Relaxed surfaces of ThRu3 (P4/mbm)

Miller indices refer to the conventional cell with roughly a = 9.4 Å, c = 4.8 Å. A slab's termination, or an adsorbate's site, needn't be the most stable one. Unless it was free, the lattice is the bulk crystal's, which may come from another functional.

A (211) slab (72 Ru and 24 Th atoms), relaxed in r2SCAN with the first 36 atoms held:
96
Lattice="10.58 0 0 -4.4321 12.7526 0 0 0 28.1623" pbc="T T F"
Ru 5.984 10.748 11.92
Ru 0.301 12.401 11.95
Ru -1.799 10.66 12.078
Ru 3.381 6.325 12.278
Ru -1.211 4.778 12.364
Th 1.966 0.891 12.574
Ru 7.256 0.891 12.574
Ru 0.711 9.757 12.783
Ru 6.699 8.209 12.869
Ru 1.299 3.874 13.069
Ru 9.779 2.133 13.197
Ru 4.095 3.786 13.227
Ru 4.893 12.179 13.484
Th 7.199 3.581 13.763
Th 0.801 6.761 13.77
Ru 8.277 6.209 13.928
Ru 5.481 6.044 14.001
Ru -1.358 8.721 14.161
Th 3.932 8.721 14.161
Ru 2.383 11.397 14.322
Ru -0.414 11.232 14.395
Th 5.097 1.107 14.56
Th -3.517 10.68 14.552
Ru 2.971 5.262 14.839
Ru 8.2 0.902 15.096
Ru 2.517 2.555 15.126
Ru 0.417 0.815 15.254
Ru 7.152 7.684 15.54
Ru 1.165 9.232 15.454
Th -0.25 3.798 15.749
Ru 5.04 3.798 15.749
Ru 4.483 11.116 16.045
Ru -1.505 12.663 15.959
Ru -0.918 6.781 16.245
Ru 7.563 5.04 16.373
Ru 1.879 6.693 16.403
Ru 2.848 3.286 7.992
Th 0.868 5.16 8.092
Th 7.791 3.25 8.155
Ru 4.243 5.3 8.234
Th 5.181 8.39 8.179
Ru 6.682 5.775 8.283
Ru 2.781 11.759 8.666
Ru -2.212 7.675 8.813
Ru 0.407 7.674 9.076
Ru 2.502 9.332 9.054
Ru 1.3 1.829 9.25
Ru 5.42 3.29 9.289
Ru 5.019 10.831 9.463
Th -0.445 11.024 9.532
Ru 3.051 6.785 9.588
Ru -1.621 5.291 9.748
Ru 6.319 0.835 9.881
Ru 3.636 1.081 9.933
Ru 7.117 9.295 10.142
Ru -3.093 12.053 10.104
Th 9.409 0.728 10.436
Ru -0.068 3.22 10.691
Th 2.916 3.906 10.658
Ru 7.701 3.108 10.894
Ru 0.813 5.793 10.952
Th 6.078 5.919 11.009
Ru 4.588 8.551 11.058
Ru 1.807 8.25 11.247
Th -1.352 7.827 11.378
Th 2.867 11.01 11.427
Ru 5.233 2.287 11.68
Ru 7.088 2.347 16.624
Th 4.97 6.381 16.893
Th -1.361 9.631 16.931
Ru 6 9.195 17.053
Ru 3.294 8.878 17.264
Th 1.847 11.505 17.261
Ru 4.583 1.629 17.358
Ru -3.491 11.627 17.414
Ru 1.744 1.488 17.588
Th 9.364 0.826 17.922
Th 2.938 3.793 18.204
Ru 0.359 5.434 18.174
Ru 0.735 8.139 18.174
Ru 8.667 3.712 18.33
Ru 6.047 3.826 18.4
Ru -0.99 12.295 18.48
Ru 2.811 6.508 18.815
Th 8.289 6.487 18.794
Ru 4.835 10.766 18.777
Ru 6.585 1.28 18.923
Ru 0.336 2.969 18.995
Ru 5.235 8.137 19.237
Ru -3.159 9.588 19.236
Ru -0.536 9.762 19.489
Ru 5.162 5.714 19.623
Ru 0.954 11.74 19.93
Th 2.645 9.082 20.078
Th -3.083 12.044 20.134
Ru 3.318 12.097 20.111

A (301) slab (72 Ru and 24 Th atoms), relaxed in r2SCAN:
96
Lattice="9.4069 0 0 0 17.3061 0 0 0 26.3409" pbc="T T F"
Th 8.439 14.279 8.131
Ru 7.615 1.146 8.166
Ru 0.904 12.613 8.3
Ru 2.655 0.119 8.469
Th 1.499 2.34 8.615
Ru 8.658 10.859 8.711
Ru 0.079 16.927 8.726
Th 0.286 8.341 8.868
Ru 0.697 4.905 9.149
Ru 7.588 3.307 9.174
Ru 6.483 11.764 9.234
Ru 6.672 16.401 9.231
Th 5.705 7.748 9.33
Ru 3.114 5.871 9.419
Ru 1.77 14.787 9.358
Ru 1.821 10.45 9.636
Th 3.568 13.047 9.651
Ru 5.245 4.594 9.817
Ru 4.544 10.346 9.862
Th 4.782 1.593 10.038
Ru 4.307 15.831 10.163
Ru 6.49 13.93 10.341
Ru 7.672 5.487 10.391
Ru 3.1 8.109 10.472
Ru 7.459 9.661 10.536
Ru 1.68 16.912 10.736
Ru 2.809 3.769 10.815
Th 8.322 0.921 10.915
Ru 8.884 15.283 10.904
Ru 0.034 3.513 11.168
Th 0.018 12.365 11.24
Th 1.241 6.245 11.546
Ru 0.501 9.086 11.581
Ru 6.606 3.239 11.688
Ru 7.687 7.419 11.744
Ru 6.425 16.075 11.761
Ru 2.99 10.26 11.933
Ru 1.679 1.593 11.972
Ru 5.27 8.634 12.125
Th 5.803 11.586 12.145
Ru 1.881 14.517 12.1
Ru 4.623 14.239 12.387
Th 4.742 5.681 12.456
Ru 4.185 2.472 12.773
Th 3.532 16.857 12.898
Ru 6.386 0.811 13.037
Ru 7.51 13.914 13
Ru 2.977 12.307 13.138
Ru 7.681 9.522 13.203
Ru 1.683 3.712 13.303
Ru 2.806 7.916 13.341
Th 8.235 4.972 13.443
Ru 8.889 2.051 13.568
Th 0.039 16.148 13.885
Ru 9.326 7.59 13.954
Ru 6.584 7.312 14.241
Th 1.099 10.243 14.196
Ru 0.566 13.195 14.216
Ru 6.382 2.93 14.369
Ru 7.694 11.569 14.407
Ru 1.722 5.754 14.58
Ru 2.983 14.41 14.597
Ru 1.903 1.284 14.652
Ru 5.204 12.743 14.76
Th 5.944 15.584 14.794
Th 4.722 9.464 15.101
Ru 4.737 1.01 15.173
Th 3.618 3.602 15.426
Ru 4.18 6.547 15.436
Ru 7.513 0.754 15.526
Ru 6.383 4.918 15.605
Ru 2.755 12.169 15.805
Ru 7.804 13.72 15.869
Ru 1.786 7.899 16
Ru 2.968 16.342 15.95
Ru 9.011 5.998 16.178
Th 0.078 2.93 16.303
Ru 9.247 11.483 16.479
Ru 0.542 17.236 16.524
Th 8.271 8.782 16.69
Ru 6.524 11.379 16.704
Ru 7.817 15.958 16.922
Ru 6.474 7.043 16.983
Th 1.001 14.081 17.011
Ru 1.968 5.429 17.11
Ru 1.779 10.065 17.107
Ru 2.885 1.216 17.167
Ru 5.4 16.925 17.192
Th 4.99 13.488 17.473
Ru 4.782 4.902 17.615
Ru 3.955 10.97 17.63
Th 6.202 2.183 17.726
Ru 7.358 4.404 17.872
Ru 5.608 9.216 18.041
Ru 2.912 3.377 18.175
Th 3.736 7.55 18.21

A (101) slab (54 Ru and 18 Th atoms), relaxed in r2SCAN:
72
Lattice="9.4069 0 0 0 10.58 0 0 0 28.0911" pbc="T T F"
Th 0.908 10.344 8.045
Ru 2.935 1.128 8.396
Ru 8.952 3.917 8.452
Ru 0.947 6.26 8.491
Ru 2.095 3.802 8.743
Ru 7.401 1.954 8.806
Ru 4.782 3.164 8.84
Ru 7.588 10.017 8.762
Th 8.208 7.473 8.863
Th 4.655 8.983 9.028
Ru 6.735 4.745 9.05
Ru 0.567 1.88 9.673
Ru 5.227 0.828 10.038
Th 3.598 5.565 10.035
Ru 1.698 7.636 10.378
Ru 3.124 2.361 10.622
Ru 2.767 10.179 10.649
Ru 0.079 9.717 10.733
Ru 6.445 6.392 10.899
Ru 7.732 0.991 11.018
Th 0.079 4.655 11.077
Ru 6.612 9.142 11.133
Th 5.992 3.362 11.392
Ru 4.167 8.012 11.676
Ru 8.872 7.313 12.088
Th 1.169 1.319 12.501
Ru 3.054 3.506 12.676
Ru 1.962 6.061 12.714
Ru 1.658 8.795 12.68
Ru 4.708 5.527 12.855
Th 4.719 0.242 13.007
Ru 7.762 2.165 13.192
Ru 7.526 5.097 13.248
Ru 6.386 7.545 13.219
Th 8.234 9.748 13.549
Ru 0.565 3.867 13.885
Ru 5.269 3.032 14.206
Th 3.531 7.73 14.542
Ru 2.823 1.801 14.843
Ru 3.059 4.734 14.9
Ru 1.683 9.933 14.872
Th 0.016 6.657 15.084
Ru 0.005 1.372 15.236
Ru 6.665 0.837 15.377
Ru 7.757 3.393 15.415
Ru 6.361 8.683 15.411
Th 5.872 5.579 15.59
Ru 4.168 10.165 16.003
Ru 8.871 9.467 16.416
Th 1.289 3.537 16.699
Th 4.783 2.244 17.014
Ru 1.909 8.336 16.958
Ru 3.029 5.908 17.073
Ru 1.742 0.506 17.192
Ru 7.47 7.299 17.442
Ru 4.782 7.762 17.358
Ru 7.828 4.538 17.469
Ru 6.401 9.843 17.713
Th 8.302 1.333 18.056
Ru 0.523 6.071 18.053
Ru 5.27 5.019 18.418
Ru 2.031 2.154 19.041
Th 9.358 8.496 19.064
Th 3.504 10.005 19.228
Ru 6.798 3.097 19.348
Ru 0.079 3.735 19.251
Ru 2.697 4.945 19.285
Ru 2.885 7.461 19.329
Ru 5.65 0.638 19.6
Ru 4.249 2.981 19.639
Ru 7.639 5.77 19.695
Th 5.612 7.135 20.047

A (110) slab (72 Ru and 24 Th atoms), relaxed in r2SCAN:
96
Lattice="9.6842 0 0 0 13.3034 0 0 0 28.9234" pbc="T T F"
Th 0 0.017 8.253
Th 4.842 6.635 8.253
Ru 3.619 9.714 8.751
Ru 6.065 9.714 8.751
Ru 1.223 10.241 8.751
Ru 8.461 10.241 8.751
Ru 2.157 1.845 9.057
Ru 7.527 1.845 9.057
Th 4.842 3.084 9.082
Th 0 3.568 9.082
Ru 2.685 4.807 9.057
Ru 6.999 4.807 9.057
Ru 2.699 7.505 9.67
Ru 6.985 7.505 9.67
Ru 2.143 12.45 9.67
Ru 7.541 12.45 9.67
Th 0 8.244 10.601
Th 4.842 11.711 10.601
Ru 2.421 9.978 11.106
Ru 7.263 9.978 11.106
Ru 3.655 0.958 11.217
Ru 6.029 0.958 11.217
Ru 2.421 3.326 11.178
Ru 7.263 3.326 11.178
Ru 1.187 5.694 11.217
Ru 8.498 5.694 11.217
Ru 1.161 1.026 11.299
Ru 8.523 1.026 11.299
Ru 3.681 5.625 11.299
Ru 6.003 5.625 11.299
Th 4.842 8.359 11.341
Th 0 11.596 11.341
Ru 2.389 7.622 12.724
Ru 7.295 7.622 12.724
Ru 2.453 12.333 12.724
Ru 7.231 12.333 12.724
Th 4.842 3.228 12.843
Th 0 3.424 12.843
Ru 1.185 9.858 13.463
Ru 8.499 9.858 13.463
Ru 3.657 10.097 13.463
Ru 6.028 10.097 13.463
Ru 2.421 1.689 13.578
Ru 7.263 1.689 13.578
Ru 2.421 4.963 13.578
Ru 7.263 4.963 13.578
Th 0 6.768 14.311
Th 4.842 13.187 14.311
Th 0 0.116 14.612
Th 4.842 6.536 14.612
Ru 2.421 8.341 15.345
Ru 7.263 8.341 15.345
Ru 2.421 11.614 15.345
Ru 7.263 11.614 15.345
Ru 1.185 3.206 15.46
Ru 8.499 3.206 15.46
Ru 3.657 3.446 15.46
Ru 6.028 3.446 15.46
Th 4.842 9.88 16.081
Th 0 10.075 16.081
Ru 2.389 0.97 16.2
Ru 7.295 0.97 16.2
Ru 2.453 5.681 16.2
Ru 7.231 5.681 16.2
Th 4.842 1.708 17.582
Th 0 4.944 17.582
Ru 1.161 7.678 17.624
Ru 8.523 7.678 17.624
Ru 3.681 12.277 17.624
Ru 6.003 12.277 17.624
Ru 3.655 7.609 17.706
Ru 6.029 7.609 17.706
Ru 2.421 9.978 17.745
Ru 7.263 9.978 17.745
Ru 1.187 12.346 17.706
Ru 8.498 12.346 17.706
Ru 2.421 3.326 17.818
Ru 7.263 3.326 17.818
Th 0 1.592 18.322
Th 4.842 5.06 18.322
Ru 2.699 0.853 19.254
Ru 6.985 0.853 19.254
Ru 2.143 5.798 19.254
Ru 7.541 5.798 19.254
Th 4.842 9.735 19.841
Th 0 10.22 19.841
Ru 2.157 8.497 19.867
Ru 7.527 8.497 19.867
Ru 2.685 11.458 19.867
Ru 6.999 11.458 19.867
Ru 3.619 3.062 20.173
Ru 6.065 3.062 20.173
Ru 1.223 3.589 20.173
Ru 8.461 3.589 20.173
Th 0 6.669 20.671
Th 4.842 13.286 20.671

A (221) slab (72 Ru and 24 Th atoms), relaxed in r2SCAN with the first 42 atoms held:
96
Lattice="13.3034 0 0 6.6517 11.7485 0 0 0 26.7259" pbc="T T F"
Ru 5.723 9.108 11.317
Ru 14.232 9.108 11.317
Ru 8.322 1.672 11.42
Ru 11.633 1.672 11.42
Ru 9.978 5.725 11.901
Ru 0.969 1.275 11.998
Ru 5.683 1.275 11.998
Th 6.652 4.217 11.992
Th 13.303 4.217 11.992
Ru 7.621 7.158 11.986
Ru 12.334 7.158 11.986
Th 8.306 10.091 11.992
Th 11.649 10.091 11.992
Ru 3.326 2.708 12.083
Ru 4.982 6.761 12.564
Ru 14.973 6.761 12.564
Ru 14.232 11.073 12.667
Ru 19.026 11.073 12.667
Ru 9.978 7.751 13.293
Ru 3.326 0.338 13.363
Ru 9.978 0.338 13.363
Th 9.978 3.28 13.356
Ru 3.326 4.673 13.433
Th 16.629 9.145 13.37
Ru 7.581 1.351 14.059
Ru 12.374 1.351 14.059
Ru 8.322 5.664 14.162
Ru 11.633 5.664 14.162
Ru 9.978 9.716 14.643
Th 1.655 2.334 14.734
Th 4.997 2.334 14.734
Ru 5.683 5.267 14.739
Ru 14.272 5.267 14.739
Th 6.652 8.208 14.734
Th 13.303 8.208 14.734
Ru 7.621 11.149 14.728
Ru 12.334 11.149 14.728
Ru 16.629 6.699 14.825
Ru 14.973 10.752 15.306
Ru 18.285 10.752 15.306
Ru 7.581 3.316 15.409
Ru 12.374 3.316 15.409
Th 16.629 7.824 7.866
Ru 16.629 11.275 7.999
Ru 6.031 4.788 8.745
Ru 13.924 4.788 8.745
Ru 14.88 9.534 8.873
Ru 18.378 9.534 8.873
Ru 9.978 1.763 9.048
Th 8.147 6.19 9.093
Th 11.808 6.19 9.093
Th 6.559 0.474 9.364
Th 13.396 0.474 9.364
Ru 7.695 3.068 9.396
Ru 12.26 3.068 9.396
Ru 9.978 10.292 9.542
Ru 7.631 9.027 9.598
Ru 12.324 9.027 9.598
Ru 1.765 2.777 9.939
Ru 4.887 2.777 9.939
Ru 5.613 6.954 9.926
Ru 14.342 6.954 9.926
Th 3.326 5.212 10.41
Ru 9.978 7.86 10.427
Ru 9.978 3.812 10.506
Ru 3.326 0.69 10.557
Ru 16.629 8.221 10.618
Th 16.629 11.168 10.61
Th 9.978 1.282 16.15
Th 9.978 7.146 16.066
Ru 16.629 8.664 16.138
Ru 9.978 4.272 16.187
Ru 9.978 11.731 16.18
Ru 3.326 4.51 16.258
Ru 7.544 5.488 16.788
Ru 12.411 5.488 16.788
Ru 8.405 9.657 16.802
Ru 11.55 9.657 16.802
Ru 3.326 2.118 17.21
Ru 5.693 3.366 17.158
Ru 14.262 3.366 17.158
Th 6.599 0.143 17.359
Th 13.356 0.143 17.359
Ru 5.656 9.185 17.374
Ru 14.299 9.185 17.374
Ru 16.629 10.722 17.714
Th 5.081 6.22 17.752
Th 14.874 6.22 17.752
Ru 8.252 3.049 17.878
Ru 11.703 3.049 17.878
Ru 7.59 7.625 18.05
Ru 12.365 7.625 18.05
Ru 16.629 8.109 18.535
Ru 9.978 7.986 18.581
Ru 9.978 1.369 18.745
Th 9.978 5.134 18.878

A (201) slab (72 Ru and 24 Th atoms), relaxed in r2SCAN:
96
Lattice="9.4069 0 0 0 13.5009 0 0 0 29.1152" pbc="T T F"
Th 0.21 0.362 8.175
Ru 0.939 4.474 8.327
Ru 8.635 2.757 8.493
Th 8.441 6.076 8.465
Ru 3.975 11.088 8.494
Th 5.616 12.887 8.523
Ru 5.127 8.894 8.869
Ru 6.398 3.416 9.216
Ru 1.824 2.137 9.331
Ru 2.748 8.623 9.35
Ru 7.381 10.18 9.345
Ru 4.513 1.833 9.553
Ru 0.026 8.578 9.668
Th 3.637 4.631 9.783
Ru 2.886 13.076 9.813
Ru 1.68 6.292 9.899
Ru 7.409 1.103 9.983
Ru 6.871 7.763 10.048
Th 1.288 11.017 9.993
Ru 6.531 5.29 10.734
Ru 7.66 12.106 10.694
Ru 0.458 0.355 10.937
Ru 4.282 7.144 10.871
Th 0.032 3.596 11.252
Th 4.747 10.413 11.289
Ru 8.918 6.504 11.546
Ru 5.248 13.361 11.47
Ru 2.974 1.444 11.556
Ru 1.704 8.159 11.634
Th 5.796 2.686 12.033
Th 8.298 9.422 12.114
Ru 7.694 0.431 12.518
Ru 1.934 5.551 12.525
Ru 6.434 7.157 12.515
Ru 2.773 12.325 12.479
Ru 4.645 5.223 12.762
Ru 0.035 11.934 12.775
Ru 3.01 3.189 13.177
Ru 1.705 9.93 13.211
Ru 7.528 4.82 13.296
Ru 6.6 11.614 13.279
Th 1.187 1.037 13.732
Th 3.551 7.782 13.731
Ru 7.746 2.185 14.15
Ru 0.538 3.899 14.247
Ru 6.392 8.921 14.162
Ru 4.196 10.664 14.222
Th 4.717 0.221 14.526
Th 0.013 6.921 14.589
Ru 5.242 3.243 14.868
Ru 8.9 9.98 14.893
Ru 3.042 4.958 14.965
Ru 1.688 11.722 14.953
Th 5.89 6.106 15.383
Th 8.255 12.862 15.385
Ru 2.825 2.322 15.819
Ru 1.897 9.029 15.836
Ru 7.713 3.953 15.938
Ru 6.408 10.714 15.904
Ru 4.738 8.71 16.34
Ru 9.349 1.919 16.353
Ru 6.637 1.591 16.59
Ru 2.99 6.711 16.598
Ru 7.476 8.318 16.637
Ru 1.731 13.487 16.6
Th 3.595 11.222 17.002
Th 1.093 4.456 17.082
Ru 6.407 12.484 17.481
Ru 4.214 0.639 17.569
Ru 7.678 5.698 17.559
Ru 0.545 7.282 17.645
Th 0.044 10.23 17.826
Th 4.736 3.546 17.863
Ru 5.162 6.787 18.178
Ru 8.985 13.499 18.244
Ru 1.827 1.852 18.381
Ru 2.956 8.538 18.421
Ru 2.705 6.04 19.133
Th 5.991 9.626 19.123
Ru 2.168 12.88 19.067
Ru 6.384 0.851 19.217
Th 8.34 2.511 19.332
Ru 7.589 7.567 19.302
Ru 4.73 12.066 19.447
Ru 9.217 5.309 19.563
Ru 6.527 5.006 19.784
Ru 2.677 10.463 19.77
Ru 7.452 12.021 19.766
Ru 1.694 3.726 19.899
Ru 0.423 11.75 20.246
Ru 3.932 4.385 20.622
Th 0.913 7.756 20.592
Ru 8.678 9.556 20.621
Th 3.737 1.066 20.651
Ru 5.642 2.669 20.788
Th 4.914 6.78 20.94

A (310) slab (72 Ru and 24 Th atoms), relaxed in r2SCAN with the first 37 atoms held:
96
Lattice="4.8421 0 0 0 29.7473 0 0 0 27.5063" pbc="T T F"
Ru 2.421 13.826 11.712
Th 0 8.184 11.825
Th 0 11.899 11.832
Th 0 15.614 11.84
Th 0 26.773 11.832
Ru 2.421 9.972 11.952
Ru 1.192 5.293 12.248
Ru 3.65 5.293 12.248
Ru 1.192 0.416 12.489
Ru 3.65 0.416 12.489
Th 0 20.816 12.572
Ru 2.421 2.855 12.88
Ru 2.421 25.159 12.893
Ru 2.421 16.788 13.194
Ru 2.421 7.437 13.32
Ru 2.421 22.31 13.32
Ru 2.421 27.833 13.446
Ru 2.421 19.462 13.747
Ru 2.421 12.019 13.759
Th 0 23.805 14.067
Ru 1.192 14.458 14.151
Ru 3.65 14.458 14.151
Ru 1.192 9.581 14.392
Ru 3.65 9.581 14.392
Ru 2.421 4.902 14.687
Th 0 2.975 14.807
Th 0 6.689 14.815
Th 0 17.848 14.807
Th 0 29.007 14.8
Ru 2.421 1.048 14.927
Ru 1.192 26.116 15.223
Ru 3.65 26.116 15.223
Th 0 11.892 15.547
Ru 1.192 21.239 15.463
Ru 3.65 21.239 15.463
Ru 2.421 16.235 15.867
Ru 2.421 23.678 15.855
Th 0 11.709 8.208
Ru 2.421 29.716 8.22
Ru 1.195 2.705 8.38
Ru 3.647 2.705 8.38
Th 0 24.647 8.456
Th 0 17.264 8.643
Ru 1.201 27.153 8.637
Ru 3.641 27.153 8.637
Ru 2.421 22.938 8.924
Th 0 21.006 9.033
Th 0 5.857 9.08
Ru 2.421 18.991 9.06
Th 0 29.695 9.308
Ru 1.184 14.169 9.407
Ru 3.658 14.169 9.407
Ru 1.197 9.379 9.552
Ru 3.645 9.379 9.552
Ru 2.421 11.794 9.864
Ru 2.421 4.387 10.008
Ru 2.421 16.447 10.049
Ru 2.421 25.537 10.264
Ru 2.421 1.396 10.379
Ru 2.421 7.042 10.452
Ru 2.421 28.429 10.739
Ru 2.421 20.991 10.82
Th 0 2.881 11.094
Ru 1.166 23.407 11.168
Ru 3.676 23.407 11.168
Ru 1.184 18.492 11.373
Ru 3.658 18.492 11.373
Ru 2.421 7.84 16.121
Ru 2.421 13.292 16.252
Ru 2.421 18.969 16.332
Ru 2.421 28.244 16.278
Ru 2.421 10.518 16.55
Ru 2.421 3.081 16.828
Ru 1.155 5.448 17.095
Ru 3.687 5.448 17.095
Ru 1.151 0.721 17.255
Ru 3.691 0.721 17.255
Th 0 14.797 17.271
Th 0 23.864 17.577
Ru 2.421 25.98 17.586
Ru 2.421 21.773 17.699
Th 0 8.847 17.862
Ru 1.177 17.345 17.952
Ru 3.665 17.345 17.952
Ru 2.421 14.83 18.344
Th 0 20.23 18.297
Th 0 27.558 18.271
Ru 1.195 12.101 18.369
Ru 3.647 12.101 18.369
Ru 2.421 7.138 18.627
Ru 2.421 28.724 18.778
Ru 2.421 9.662 18.899
Th 0 3.174 19.023
Ru 2.421 19.435 18.956
Ru 2.421 4.514 19.136
Ru 2.421 1.791 19.19

A (100) slab (36 Ru and 12 Th atoms), relaxed in r2SCAN:
48
Lattice="4.8421 0 0 0 9.4069 0 0 0 33.4625" pbc="T T F"
Ru 1.19 2.874 8.204
Ru 3.653 2.874 8.204
Th 0 6.096 8.247
Ru 2.421 0.45 8.28
Ru 2.421 7.604 9.227
Ru 2.421 4.847 9.444
Th 0 0.141 9.731
Ru 2.421 1.91 10.408
Th 0 3.629 10.78
Ru 1.189 6.403 11.287
Ru 3.654 6.403 11.287
Ru 2.421 8.903 11.614
Ru 2.421 4.151 12.412
Ru 1.181 1.681 12.745
Ru 3.662 1.681 12.745
Th 0 8.167 13.207
Ru 2.421 6.552 13.841
Th 0 4.66 14.335
Ru 2.421 9.388 14.411
Ru 2.421 2.824 14.873
Th 0 1.135 15.596
Ru 1.191 7.672 16.077
Ru 3.651 7.672 16.077
Ru 2.421 5.161 16.226
Ru 2.421 0.458 17.237
Ru 1.191 2.968 17.386
Ru 3.651 2.968 17.386
Th 0 5.838 17.867
Ru 2.421 7.527 18.59
Ru 2.421 4.685 19.051
Th 0 9.364 19.128
Ru 2.421 1.848 19.622
Th 0 3.463 20.256
Ru 1.181 6.385 20.718
Ru 3.662 6.385 20.718
Ru 2.421 8.855 21.051
Ru 2.421 4.2 21.849
Ru 1.189 1.7 22.176
Ru 3.654 1.7 22.176
Th 0 8.332 22.682
Ru 2.421 6.614 23.054
Th 0 4.845 23.731
Ru 2.421 0.144 24.019
Ru 2.421 2.9 24.236
Th 0 1.393 25.215
Ru 2.421 5.154 25.182
Ru 1.19 7.577 25.259
Ru 3.653 7.577 25.259
